Relaxed surfaces of Bi3RuO7 (C2221)

Miller indices refer to the conventional cell with roughly a = 7.9 Å, b = 10.8 Å, c = 7.6 Å. A slab's termination, or an adsorbate's site, needn't be the most stable one. Unless it was free, the lattice is the bulk crystal's, which may come from another functional.

A (011) slab (24 Bi, 56 O and 8 Ru atoms), relaxed in r2SCAN with the first 44 atoms held:
88
Lattice="7.7841 0 0 0 13.0941 0 0 0 26.107" pbc="T T F"
O 0 1.641 9.046
O 6.473 12.234 9.229
O 1.544 12.297 9.328
O 3.892 2.372 9.556
O 0 8.939 9.57
O 5.203 5.353 9.707
O 2.348 5.467 9.732
Bi 1.832 3.299 10.127
Bi 5.952 3.227 10.231
Bi 3.551 0.103 10.258
Ru 7.775 0.103 10.258
Bi 0.341 6.65 10.258
Ru 3.901 6.65 10.258
Bi 5.952 10.074 10.286
Bi 1.832 10.001 10.39
O 2.348 7.834 10.784
O 5.203 7.948 10.809
O 0 4.362 10.947
O 3.892 10.929 10.96
O 1.544 1.004 11.188
O 6.473 1.067 11.287
O 0 11.659 11.471
O 3.892 6.041 12.119
O 2.581 3.539 12.303
O 5.436 3.602 12.402
O 3.892 0.244 12.644
O 0 6.771 12.63
O 1.311 9.752 12.781
O 6.24 9.866 12.806
Bi 5.724 7.698 13.201
Ru 3.883 4.502 13.332
Bi 7.443 4.502 13.332
Bi 2.06 7.626 13.305
Ru 0.009 11.05 13.332
Bi 4.233 11.05 13.332
Bi 2.06 1.379 13.36
Bi 5.724 1.307 13.464
O 6.24 12.233 13.858
O 1.311 12.347 13.883
O 0 2.234 14.034
O 3.892 8.761 14.02
O 5.436 5.403 14.262
O 2.581 5.466 14.361
O 3.892 2.964 14.545
O 3.901 10.441 6.162
O 2.523 7.976 6.319
O 5.408 7.967 6.359
O 1.199 1.194 6.457
O 6.236 1.133 6.695
O 0.046 10.923 6.923
O 3.838 4.468 6.987
Ru 3.904 8.851 7.112
Bi 5.808 11.982 7.106
Bi 2.12 11.736 7.159
Ru 7.768 2.172 7.296
Bi 4.274 2.27 7.285
Bi 2.08 5.707 7.328
Bi 7.43 8.825 7.28
Bi 5.586 5.7 7.487
O 6.165 3.414 7.792
O 1.232 3.593 7.771
O 3.957 12.95 8.006
O 7.765 6.434 8.089
O 5.53 9.78 8.16
O 2.542 9.893 8.29
O 3.872 7.105 8.365
O 7.766 10.597 15.224
O 6.432 7.813 15.309
O 1.633 7.917 15.432
O 3.882 11.25 15.506
O 0.058 4.747 15.583
O 5.128 1.009 15.805
O 2.271 1.197 15.806
Bi 1.699 12.004 16.102
Bi 0.389 2.339 16.306
Ru 3.885 2.427 16.295
Bi 3.534 8.874 16.31
Bi 5.98 11.982 16.264
Bi 6.011 5.969 16.429
Bi 1.916 5.713 16.482
Ru 0.019 8.851 16.48
O 7.734 0.137 16.603
O 3.933 6.767 16.665
O 2.359 3.489 16.887
O 5.1 3.371 17.167
O 1.529 9.739 17.223
O 6.43 9.739 17.283
O 0.004 7.272 17.441

A (011) slab (24 Bi, 56 O and 8 Ru atoms), relaxed in r2SCAN with the first 25 atoms held:
88
Lattice="7.7841 0 0 0 13.0941 0 0 0 26.107" pbc="T T F"
O 3.901 10.441 6.164
O 2.523 7.976 6.321
O 5.408 7.967 6.36
O 1.199 1.194 6.458
O 6.236 1.133 6.697
O 0.046 10.923 6.924
O 3.838 4.468 6.989
Ru 3.904 8.851 7.114
Bi 5.808 11.982 7.107
Bi 2.12 11.736 7.161
Ru 7.768 2.172 7.298
Bi 4.274 2.27 7.287
Bi 2.08 5.707 7.33
Bi 7.43 8.825 7.282
Bi 5.586 5.7 7.489
O 6.165 3.414 7.794
O 1.232 3.593 7.772
O 3.957 12.95 8.008
O 7.765 6.434 8.091
O 5.53 9.78 8.161
O 2.542 9.893 8.292
O 3.872 7.105 8.367
O 0 1.641 9.047
O 6.473 12.234 9.231
O 1.544 12.297 9.33
O 3.918 2.39 9.37
O 0.012 8.966 9.431
O 2.279 5.514 9.605
O 5.275 5.397 9.684
Bi 3.556 0.042 10.149
Bi 1.793 3.334 10.077
Bi 5.945 3.268 10.245
Bi 0.259 6.613 10.223
Ru 7.773 0.097 10.325
Ru 3.888 6.711 10.262
Bi 1.856 10.02 10.323
Bi 5.951 10.122 10.259
O 3.904 10.991 10.648
O 7.783 4.419 10.746
O 2.406 7.875 10.71
O 5.203 7.954 10.707
O 1.453 1.021 11.233
O 6.447 1.04 11.307
O 7.774 11.719 11.563
O 3.881 6.037 12.103
O 2.538 3.633 12.271
O 5.32 3.603 12.37
O 3.85 0.213 12.931
O 0.022 6.717 13.002
O 1.337 9.805 12.959
O 6.317 9.826 12.974
Ru 3.877 4.535 13.266
Bi 2.008 1.341 13.406
Bi 2.052 7.599 13.413
Bi 5.757 7.652 13.381
Bi 4.179 11.038 13.4
Ru 7.774 11.021 13.4
Bi 5.677 1.279 13.57
Bi 7.467 4.564 13.58
O 6.176 12.194 14.038
O 1.341 12.36 14.026
O 5.462 5.367 14.318
O 3.919 8.746 14.292
O 3.861 2.898 14.424
O 2.542 5.499 14.387
O 7.749 2.257 14.497
O 7.767 10.609 15.313
O 6.41 7.777 15.411
O 1.625 7.933 15.525
O 3.87 11.256 15.468
O 0.04 4.877 15.663
O 5.118 1.012 15.795
O 2.283 1.205 15.917
Ru 3.91 2.473 16.237
Bi 1.708 12.03 16.187
Bi 5.975 11.965 16.33
Bi 3.556 8.898 16.446
Bi 0.409 2.28 16.547
Bi 1.96 5.756 16.533
Bi 6.027 5.969 16.597
Ru 7.78 8.863 16.568
O 7.733 0.111 16.748
O 3.946 6.802 16.757
O 2.455 3.566 16.851
O 5.196 3.424 17.015
O 1.449 9.749 17.344
O 6.348 9.735 17.308
O 7.748 7.292 17.551

A (011) slab with H added as an adsorbate (24 Bi, 1 H, 56 O and 8 Ru atoms, net moment 1 μB), relaxed in r2SCAN with the first 25 atoms held:
89
Lattice="7.7841 0 0 0 13.0941 0 0 0 26.107" pbc="T T F"
O 3.901 10.441 6.164
O 2.523 7.976 6.321
O 5.408 7.967 6.36
O 1.199 1.194 6.458
O 6.236 1.133 6.697
O 0.046 10.923 6.924
O 3.838 4.468 6.989
Ru 3.904 8.851 7.114
Bi 5.808 11.982 7.107
Bi 2.12 11.736 7.161
Ru 7.768 2.172 7.298
Bi 4.274 2.27 7.287
Bi 2.08 5.707 7.33
Bi 7.43 8.825 7.282
Bi 5.586 5.7 7.489
O 6.165 3.414 7.794
O 1.232 3.593 7.772
O 3.957 12.95 8.008
O 7.765 6.434 8.091
O 5.53 9.78 8.161
O 2.542 9.893 8.292
O 3.872 7.105 8.367
O 0 1.641 9.047
O 6.473 12.234 9.231
O 1.544 12.297 9.33
O 3.923 2.384 9.374
O 0.013 8.965 9.432
O 2.283 5.515 9.613
O 5.28 5.396 9.69
Bi 3.561 0.04 10.143
Bi 1.809 3.337 10.096
Bi 5.954 3.28 10.241
Bi 0.255 6.613 10.216
Ru 7.775 0.088 10.32
Ru 3.891 6.697 10.275
Bi 1.85 10.018 10.323
Bi 5.946 10.104 10.265
O 2.401 7.873 10.727
O 5.213 7.951 10.73
O 3.902 10.986 10.666
O 0.005 4.421 10.759
O 1.451 1.019 11.231
O 6.44 1.039 11.32
O 7.769 11.712 11.571
O 3.884 6.05 12.115
O 2.526 3.576 12.276
O 5.382 3.604 12.394
O 3.861 0.208 12.899
O 0.048 6.698 12.977
O 1.318 9.789 12.951
O 6.293 9.829 12.963
Ru 3.891 4.495 13.298
Bi 2.088 7.547 13.334
Bi 2.017 1.353 13.375
Bi 5.787 7.648 13.368
Bi 4.159 11.039 13.383
Ru 7.767 10.997 13.415
Bi 5.689 1.304 13.485
Bi 7.508 4.543 13.544
O 1.338 12.324 14.041
O 6.158 12.191 14.058
O 5.492 5.371 14.347
O 3.938 8.718 14.266
O 3.85 2.857 14.379
O 2.499 5.481 14.365
O 7.759 2.24 14.468
O 7.74 10.553 15.34
O 6.483 7.783 15.427
O 1.641 7.933 15.486
O 3.814 11.231 15.467
O 0.055 4.823 15.656
O 5.105 0.987 15.831
O 2.272 1.203 15.964
Ru 3.894 2.46 16.232
Bi 1.68 12.018 16.182
Bi 5.909 12.092 16.285
Bi 3.585 8.871 16.394
Bi 0.39 2.289 16.519
Bi 1.967 5.712 16.497
Bi 5.977 5.844 16.528
Ru 0.122 8.771 16.507
O 7.69 0.137 16.723
O 3.951 6.748 16.684
O 5.244 3.513 16.833
O 2.476 3.58 16.851
O 1.533 9.702 17.31
O 6.407 9.663 17.501
O 0.079 7.317 17.588
H 6.423 9.359 18.414

A (011) slab with H added as an adsorbate (24 Bi, 1 H, 56 O and 8 Ru atoms, net moment 1 μB), relaxed in r2SCAN with the first 25 atoms held:
89
Lattice="7.7841 0 0 0 13.0941 0 0 0 26.107" pbc="T T F"
O 3.901 10.441 6.164
O 2.523 7.976 6.321
O 5.408 7.967 6.36
O 1.199 1.194 6.458
O 6.236 1.133 6.697
O 0.046 10.923 6.924
O 3.838 4.468 6.989
Ru 3.904 8.851 7.114
Bi 5.808 11.982 7.107
Bi 2.12 11.736 7.161
Ru 7.768 2.172 7.298
Bi 4.274 2.27 7.287
Bi 2.08 5.707 7.33
Bi 7.43 8.825 7.282
Bi 5.586 5.7 7.489
O 6.165 3.414 7.794
O 1.232 3.593 7.772
O 3.957 12.95 8.008
O 7.765 6.434 8.091
O 5.53 9.78 8.161
O 2.542 9.893 8.292
O 3.872 7.105 8.367
O 0 1.641 9.047
O 6.473 12.234 9.231
O 1.544 12.297 9.33
O 3.927 2.386 9.374
O 0.017 8.962 9.435
O 2.285 5.524 9.616
O 5.279 5.391 9.686
Bi 3.559 0.053 10.144
Bi 1.808 3.347 10.099
Bi 5.965 3.291 10.217
Bi 0.27 6.628 10.222
Ru 0.018 0.08 10.301
Ru 3.901 6.692 10.287
Bi 1.866 10.01 10.329
Bi 5.952 10.11 10.273
O 5.222 7.944 10.747
O 3.9 10.996 10.665
O 0.004 4.429 10.769
O 2.412 7.871 10.752
O 1.446 1.038 11.18
O 6.405 1.038 11.306
O 0.001 11.708 11.554
O 3.937 6.018 12.119
O 2.523 3.584 12.3
O 5.343 3.458 12.395
O 3.813 0.292 12.883
O 6.389 9.775 12.903
O 0.103 6.829 13.012
O 1.424 9.855 13.003
Bi 5.721 1.294 13.332
Ru 3.93 4.477 13.3
Bi 1.998 1.45 13.38
Bi 2.126 7.618 13.394
Bi 5.814 7.691 13.382
Ru 0.01 11.024 13.401
Bi 4.12 11.073 13.395
Bi 7.573 4.623 13.607
O 6.106 12.112 14.035
O 1.298 12.39 14.047
O 5.558 5.293 14.344
O 4.012 8.857 14.329
O 3.801 2.76 14.416
O 2.584 5.489 14.406
O 7.622 2.424 14.507
O 7.768 10.608 15.343
O 6.509 7.816 15.439
O 3.729 11.39 15.452
H 5.584 3.779 15.57
O 1.721 7.931 15.57
O 0.129 4.984 15.7
O 2.073 1.327 15.863
Bi 1.704 12.169 16.178
Ru 3.77 2.369 16.263
Bi 5.989 11.807 16.33
O 5.509 3.408 16.466
Bi 2.069 5.816 16.53
Bi 3.599 8.969 16.464
O 7.521 0.207 16.622
Bi 0.162 2.325 16.561
Ru 0.096 8.895 16.588
Bi 6.146 6.083 16.667
O 4.588 0.92 16.794
O 4.033 6.892 16.77
O 2.696 3.513 17.131
O 1.531 9.793 17.35
O 6.443 9.758 17.37
O 0.109 7.324 17.584

A (011) slab with H added as an adsorbate (24 Bi, 1 H, 56 O and 8 Ru atoms, net moment 1 μB), relaxed in r2SCAN with the first 25 atoms held:
89
Lattice="7.7841 0 0 0 13.0941 0 0 0 26.107" pbc="T T F"
O 3.901 10.441 6.164
O 2.523 7.976 6.321
O 5.408 7.967 6.36
O 1.199 1.194 6.458
O 6.236 1.133 6.697
O 0.046 10.923 6.924
O 3.838 4.468 6.989
Ru 3.904 8.851 7.114
Bi 5.808 11.982 7.107
Bi 2.12 11.736 7.161
Ru 7.768 2.172 7.298
Bi 4.274 2.27 7.287
Bi 2.08 5.707 7.33
Bi 7.43 8.825 7.282
Bi 5.586 5.7 7.489
O 6.165 3.414 7.794
O 1.232 3.593 7.772
O 3.957 12.95 8.008
O 7.765 6.434 8.091
O 5.53 9.78 8.161
O 2.542 9.893 8.292
O 3.872 7.105 8.367
O 0 1.641 9.047
O 6.473 12.234 9.231
O 1.544 12.297 9.33
O 3.921 2.383 9.374
O 0.01 8.961 9.434
O 2.283 5.514 9.613
O 5.276 5.394 9.691
Bi 3.563 0.038 10.144
Bi 1.805 3.338 10.091
Bi 5.952 3.281 10.242
Bi 0.263 6.617 10.221
Ru 7.775 0.087 10.311
Ru 3.889 6.697 10.28
Bi 1.856 10.012 10.325
Bi 5.945 10.093 10.268
O 2.398 7.87 10.726
O 5.21 7.953 10.732
O 3.9 10.985 10.669
O 0.003 4.421 10.76
O 1.453 1.021 11.225
O 6.44 1.034 11.32
O 7.772 11.704 11.553
O 3.885 6.049 12.12
O 2.52 3.577 12.277
O 5.373 3.595 12.393
O 3.849 0.197 12.9
O 1.369 9.824 12.944
O 6.335 9.804 12.936
O 0.055 6.703 12.992
Ru 3.891 4.489 13.291
Bi 2.014 1.362 13.361
Bi 2.077 7.57 13.397
Bi 5.793 7.645 13.397
Bi 4.155 11.027 13.381
Ru 7.782 11.006 13.382
Bi 5.688 1.277 13.489
Bi 7.512 4.544 13.549
O 6.157 12.168 14.039
O 1.318 12.349 14.032
O 3.965 8.741 14.316
O 3.848 2.842 14.384
O 5.488 5.353 14.351
O 2.501 5.484 14.376
O 7.751 2.247 14.473
O 7.749 10.566 15.313
O 6.498 7.734 15.44
O 1.626 7.981 15.539
O 3.81 11.263 15.46
O 0.058 4.826 15.662
O 5.095 0.955 15.832
O 2.266 1.191 15.97
Ru 3.909 2.437 16.226
Bi 1.696 12.065 16.168
Bi 5.917 12.027 16.282
Bi 3.536 8.87 16.425
Bi 0.372 2.285 16.521
Bi 1.978 5.688 16.49
Bi 5.947 5.826 16.513
Ru 7.778 8.948 16.517
O 7.682 0.131 16.709
O 3.948 6.761 16.683
O 5.27 3.467 16.836
O 2.501 3.572 16.848
O 6.355 9.682 17.359
O 1.4 9.779 17.39
O 0.027 7.326 17.709
H 7.711 7.621 18.62

A (011) slab with H added as an adsorbate (24 Bi, 1 H, 56 O and 8 Ru atoms, net moment 1 μB), relaxed in r2SCAN with the first 25 atoms held:
89
Lattice="7.7841 0 0 0 13.0941 0 0 0 26.107" pbc="T T F"
O 3.901 10.441 6.164
O 2.523 7.976 6.321
O 5.408 7.967 6.36
O 1.199 1.194 6.458
O 6.236 1.133 6.697
O 0.046 10.923 6.924
O 3.838 4.468 6.989
Ru 3.904 8.851 7.114
Bi 5.808 11.982 7.107
Bi 2.12 11.736 7.161
Ru 7.768 2.172 7.298
Bi 4.274 2.27 7.287
Bi 2.08 5.707 7.33
Bi 7.43 8.825 7.282
Bi 5.586 5.7 7.489
O 6.165 3.414 7.794
O 1.232 3.593 7.772
O 3.957 12.95 8.008
O 7.765 6.434 8.091
O 5.53 9.78 8.161
O 2.542 9.893 8.292
O 3.872 7.105 8.367
O 0 1.641 9.047
O 6.473 12.234 9.231
O 1.544 12.297 9.33
O 3.923 2.377 9.375
O 0.009 8.953 9.439
O 2.281 5.507 9.612
O 5.265 5.398 9.689
Bi 3.569 0.033 10.137
Bi 1.784 3.334 10.092
Bi 5.939 3.273 10.24
Bi 0.273 6.632 10.224
Ru 7.744 0.085 10.313
Ru 3.872 6.69 10.275
Bi 1.853 10.014 10.324
Bi 5.937 10.092 10.276
O 2.379 7.863 10.727
O 5.188 7.957 10.747
O 3.906 10.985 10.688
O 0.002 4.413 10.787
O 6.41 1.034 11.244
O 1.434 1.029 11.271
O 7.723 11.715 11.566
O 3.866 6.008 12.096
O 2.45 3.522 12.362
O 5.28 3.533 12.384
O 3.862 0.273 12.913
O 1.326 9.816 12.913
O 6.286 9.792 12.91
O 0.024 6.771 12.954
Bi 1.984 1.343 13.325
Ru 3.864 4.491 13.293
Bi 5.714 7.624 13.311
Ru 7.733 10.993 13.388
Bi 4.154 11.073 13.429
Bi 5.678 1.346 13.548
Bi 1.988 7.68 13.488
Bi 7.591 4.578 13.564
O 6.121 12.135 14.1
O 1.301 12.303 14.074
O 5.469 5.326 14.28
O 2.476 5.529 14.378
O 4 8.827 14.408
O 3.972 2.87 14.501
O 0.012 2.367 14.565
O 7.742 10.468 15.294
O 6.443 7.591 15.358
O 3.8 11.373 15.504
O 1.446 8.001 15.591
O 5.14 1.003 15.742
O 0.029 4.987 15.662
Bi 1.575 11.895 16.212
Ru 3.74 2.349 16.279
Bi 5.811 12.168 16.329
O 2.33 1.121 16.441
Bi 1.933 5.758 16.472
Bi 5.88 5.829 16.451
Ru 7.587 8.877 16.457
Bi 3.823 8.987 16.525
O 7.72 0.133 16.613
Bi 0.358 2.325 16.62
O 2.222 3.58 16.561
O 3.98 6.883 16.693
O 5.896 9.534 17.076
O 4.71 2.989 17.533
O 0.857 9.792 17.602
O 7.494 7.243 17.666
H 7.445 7.536 18.583

A (011) slab with H added as an adsorbate (24 Bi, 1 H, 56 O and 8 Ru atoms, net moment 1 μB), relaxed in r2SCAN with the first 25 atoms held:
89
Lattice="7.7841 0 0 0 13.0941 0 0 0 26.107" pbc="T T F"
O 3.901 10.441 6.164
O 2.523 7.976 6.321
O 5.408 7.967 6.36
O 1.199 1.194 6.458
O 6.236 1.133 6.697
O 0.046 10.923 6.924
O 3.838 4.468 6.989
Ru 3.904 8.851 7.114
Bi 5.808 11.982 7.107
Bi 2.12 11.736 7.161
Ru 7.768 2.172 7.298
Bi 4.274 2.27 7.287
Bi 2.08 5.707 7.33
Bi 7.43 8.825 7.282
Bi 5.586 5.7 7.489
O 6.165 3.414 7.794
O 1.232 3.593 7.772
O 3.957 12.95 8.008
O 7.765 6.434 8.091
O 5.53 9.78 8.161
O 2.542 9.893 8.292
O 3.872 7.105 8.367
O 0 1.641 9.047
O 6.473 12.234 9.231
O 1.544 12.297 9.33
O 3.918 2.385 9.374
O 0.012 8.97 9.433
O 2.284 5.51 9.612
O 5.265 5.389 9.688
Bi 3.558 0.037 10.14
Bi 1.793 3.34 10.095
Bi 5.944 3.278 10.236
Bi 0.279 6.627 10.225
Ru 7.771 0.088 10.321
Ru 3.88 6.691 10.276
Bi 1.862 10.01 10.326
Bi 5.95 10.109 10.262
O 2.391 7.866 10.724
O 5.202 7.958 10.727
O 3.907 10.989 10.661
O 7.781 4.423 10.758
O 1.446 1.025 11.236
O 6.435 1.033 11.317
O 7.77 11.714 11.573
O 3.878 6.039 12.107
O 2.453 3.618 12.313
O 5.327 3.564 12.364
O 3.869 0.187 12.908
O 0.056 6.71 12.925
O 1.376 9.831 12.964
O 6.342 9.785 12.952
Ru 3.872 4.49 13.293
Bi 5.741 7.608 13.274
Bi 2.014 1.357 13.369
Bi 4.182 11.046 13.395
Ru 7.777 10.994 13.408
Bi 5.686 1.297 13.495
Bi 7.534 4.549 13.525
Bi 2.033 7.622 13.472
O 6.158 12.161 14.052
O 1.318 12.352 14.051
O 5.489 5.319 14.31
O 3.859 2.848 14.366
O 2.524 5.536 14.408
O 4.026 8.713 14.382
O 0.002 2.261 14.454
O 6.539 7.595 15.276
O 7.766 10.547 15.329
O 3.865 11.286 15.468
O 0.1 4.826 15.643
O 1.49 7.974 15.579
O 5.105 0.975 15.839
O 2.283 1.189 15.975
Ru 3.9 2.443 16.226
Bi 1.679 12.06 16.175
Bi 5.929 12.033 16.293
Ru 7.579 8.726 16.44
Bi 0.408 2.317 16.51
Bi 5.955 5.743 16.501
Bi 1.967 5.785 16.501
Bi 3.843 8.932 16.492
O 7.722 0.155 16.681
O 4.014 6.801 16.694
O 5.275 3.502 16.804
O 2.494 3.602 16.811
O 5.89 9.5 16.99
O 7.609 7.353 17.614
O 0.876 9.888 17.656
H 0.852 9.503 18.538

A (011) slab (24 Bi, 56 O and 8 Ru atoms), relaxed in r2SCAN with the first 25 atoms held:
88
Lattice="7.7841 0 0 0 13.0941 0 0 0 26.107" pbc="T T F"
O 3.901 10.441 6.164
O 2.523 7.976 6.321
O 5.408 7.967 6.36
O 1.199 1.194 6.458
O 6.236 1.133 6.697
O 0.046 10.923 6.924
O 3.838 4.468 6.989
Ru 3.904 8.851 7.114
Bi 5.808 11.982 7.107
Bi 2.12 11.736 7.161
Ru 7.768 2.172 7.298
Bi 4.274 2.27 7.287
Bi 2.08 5.707 7.33
Bi 7.43 8.825 7.282
Bi 5.586 5.7 7.489
O 6.165 3.414 7.794
O 1.232 3.593 7.772
O 3.957 12.95 8.008
O 7.765 6.434 8.091
O 5.53 9.78 8.161
O 2.542 9.893 8.292
O 3.872 7.105 8.367
O 0 1.641 9.047
O 6.473 12.234 9.231
O 1.544 12.297 9.33
O 3.922 2.394 9.37
O 0.012 8.974 9.432
O 2.278 5.513 9.606
O 5.264 5.389 9.679
Bi 3.553 0.039 10.149
Bi 1.787 3.343 10.101
Bi 5.94 3.264 10.22
Bi 0.275 6.624 10.232
Ru 7.772 0.094 10.324
Ru 3.884 6.707 10.26
Bi 1.862 10.013 10.325
Bi 5.953 10.122 10.26
O 7.775 4.424 10.745
O 2.401 7.869 10.714
O 5.196 7.956 10.696
O 3.907 10.995 10.653
O 1.438 1.023 11.251
O 6.43 1.033 11.293
O 7.768 11.719 11.563
O 3.893 6.02 12.092
O 5.223 3.516 12.318
O 2.437 3.69 12.333
O 3.864 0.177 12.922
O 0.098 6.702 12.952
O 1.378 9.83 12.958
O 6.354 9.788 12.953
Ru 3.879 4.523 13.258
Bi 5.769 7.602 13.34
Bi 2.006 1.304 13.435
Bi 4.186 11.029 13.413
Ru 7.775 11.005 13.395
Bi 5.674 1.29 13.52
Bi 2.054 7.648 13.509
Bi 7.553 4.554 13.551
O 6.17 12.171 14.044
O 1.316 12.357 14.053
O 5.511 5.298 14.251
O 3.871 2.894 14.429
O 2.631 5.568 14.438
O 4.052 8.734 14.408
O 7.774 2.244 14.482
O 6.515 7.601 15.308
O 0.001 10.56 15.293
O 3.869 11.303 15.471
O 0.16 4.866 15.629
O 1.549 7.957 15.592
O 5.126 0.991 15.765
O 2.308 1.202 15.94
Ru 3.915 2.47 16.246
Bi 1.632 11.929 16.218
Bi 5.906 12.073 16.307
Bi 0.459 2.284 16.534
Bi 2.016 5.829 16.534
Ru 7.675 8.8 16.525
Bi 3.909 8.962 16.55
Bi 6.068 5.874 16.562
O 7.749 0.125 16.72
O 2.502 3.602 16.835
O 4.078 6.849 16.783
O 5.958 9.566 17.028
O 5.211 3.327 17.098
O 0.969 9.847 17.532
O 7.601 7.265 17.569

A (011) slab (24 Bi, 56 O and 8 Ru atoms), relaxed in RPBE with the first 44 atoms held:
88
Lattice="7.9797 0 0 0 13.3332 0 0 0 26.3754" pbc="T T F"
O 0 1.666 10.352
O 6.656 12.49 10.607
O 1.571 12.562 10.699
O 3.99 2.465 10.907
O 0 9.179 10.939
O 5.313 5.526 11.036
O 2.418 5.638 11.07
Bi 1.893 3.439 11.503
Bi 3.589 0.17 11.627
Ru 7.962 0.17 11.627
Bi 6.087 3.365 11.61
Bi 0.401 6.836 11.627
Ru 4.007 6.836 11.627
Bi 6.087 10.308 11.643
Bi 1.893 10.234 11.75
O 2.418 8.035 12.183
O 5.313 8.147 12.218
O 0 4.494 12.314
O 3.99 11.208 12.347
O 1.571 1.111 12.554
O 6.656 1.183 12.647
O 0 12.007 12.901
O 3.99 6.167 13.474
O 2.666 3.658 13.729
O 5.561 3.73 13.821
O 0 6.966 14.029
O 3.99 0.347 14.062
O 1.324 10.027 14.158
O 6.408 10.139 14.192
Bi 5.882 7.94 14.625
Ru 3.973 4.671 14.749
Bi 7.579 4.671 14.749
Bi 2.097 7.866 14.732
Ru 0.017 11.337 14.749
Bi 4.39 11.337 14.749
Bi 2.097 1.476 14.765
Bi 5.882 1.401 14.872
O 6.408 12.536 15.305
O 1.324 12.648 15.34
O 3.99 8.995 15.436
O 0 2.376 15.469
O 5.561 5.612 15.676
O 2.666 5.684 15.769
O 3.99 3.175 16.023
O 0.565 2.067 7.112
O 3.979 10.653 7.423
O 2.667 8.174 7.512
O 5.51 8.173 7.582
O 6.239 1.203 8.226
O 0.027 11.173 8.151
O 3.97 4.624 8.275
Ru 3.994 9.048 8.34
Bi 2.171 11.926 8.504
Bi 5.944 12.322 8.497
Bi 4.334 2.377 8.613
Ru 7.825 2.411 8.629
Bi 7.561 9.093 8.62
Bi 2.062 5.735 8.69
Bi 5.662 5.971 8.805
O 6.362 3.593 8.933
O 1.336 3.693 9.206
O 3.977 13.184 9.321
O 7.97 6.604 9.398
O 5.641 9.973 9.476
O 2.586 10.082 9.561
O 3.999 7.361 9.707
O 0.009 10.813 16.668
O 6.576 8.092 16.815
O 1.651 8.201 16.899
O 3.981 11.571 16.978
O 7.967 4.991 17.054
O 5.326 1.148 17.17
O 2.372 1.248 17.443
Bi 1.672 12.203 17.571
Ru 3.835 2.43 17.747
Bi 6.051 12.439 17.686
Bi 0.344 2.463 17.762
Bi 3.571 9.08 17.756
Bi 1.954 5.852 17.878
Bi 6.16 6.248 17.871
Ru 0.004 9.126 18.035
O 7.96 0.217 18.101
O 2.248 3.637 18.149
O 4.017 7.001 18.225
O 1.52 10.001 18.794
O 6.656 9.999 18.864
O 7.969 7.52 18.952
O 4.555 2.774 19.263

A (011) slab (24 Bi, 56 O and 8 Ru atoms), relaxed in RPBE with the first 64 atoms held:
88
Lattice="7.9797 0 0 0 13.3332 0 0 0 26.3754" pbc="T T F"
O 0.565 2.067 5.862
O 3.979 10.653 6.173
O 2.667 8.174 6.262
O 5.51 8.173 6.332
O 0.027 11.173 6.901
O 6.239 1.203 6.976
O 3.97 4.624 7.025
Ru 3.994 9.048 7.09
Bi 5.944 12.322 7.247
Bi 2.171 11.926 7.254
Bi 4.334 2.377 7.363
Ru 7.825 2.411 7.379
Bi 2.062 5.735 7.44
Bi 7.561 9.093 7.37
Bi 5.662 5.971 7.555
O 6.362 3.593 7.683
O 1.336 3.693 7.956
O 7.97 6.604 8.148
O 3.977 13.184 8.071
O 5.641 9.973 8.226
O 2.586 10.082 8.311
O 3.999 7.361 8.457
O 0 1.666 9.102
O 6.656 12.49 9.357
O 1.571 12.562 9.449
O 3.99 2.465 9.657
O 0 9.179 9.689
O 5.313 5.526 9.786
O 2.418 5.638 9.82
Bi 1.893 3.439 10.253
Bi 3.589 0.17 10.377
Ru 7.962 0.17 10.377
Bi 6.087 3.365 10.36
Bi 0.401 6.836 10.377
Ru 4.007 6.836 10.377
Bi 6.087 10.308 10.393
Bi 1.893 10.234 10.5
O 2.418 8.035 10.933
O 5.313 8.147 10.968
O 0 4.494 11.064
O 3.99 11.208 11.097
O 1.571 1.111 11.304
O 6.656 1.183 11.397
O 0 12.007 11.651
O 3.99 6.167 12.224
O 2.666 3.658 12.479
O 5.561 3.73 12.571
O 3.99 0.347 12.812
O 0 6.966 12.779
O 1.324 10.027 12.908
O 6.408 10.139 12.942
Bi 5.882 7.94 13.375
Bi 2.097 1.476 13.515
Ru 3.973 4.671 13.499
Bi 7.579 4.671 13.499
Bi 2.097 7.866 13.482
Ru 0.017 11.337 13.499
Bi 4.39 11.337 13.499
Bi 5.882 1.401 13.622
O 6.408 12.536 14.055
O 1.324 12.648 14.09
O 0 2.376 14.219
O 3.99 8.995 14.186
O 5.561 5.612 14.426
O 2.577 5.665 14.492
O 4.085 3.086 14.728
O 0.003 10.809 15.418
O 6.573 8.089 15.566
O 1.645 8.206 15.645
O 3.982 11.544 15.731
O 7.935 4.956 15.823
O 5.328 1.114 15.929
O 2.396 1.221 16.238
Bi 1.679 12.198 16.322
Bi 6.072 12.409 16.432
Ru 3.857 2.407 16.474
Bi 0.351 2.468 16.506
Bi 3.57 9.077 16.503
Bi 1.947 5.848 16.612
Bi 6.155 6.243 16.625
O 7.962 0.207 16.844
O 2.267 3.633 16.802
Ru 0.004 9.124 16.785
O 3.999 6.977 16.939
O 1.521 9.999 17.544
O 6.658 9.998 17.619
O 7.969 7.521 17.702
O 4.599 2.868 17.949
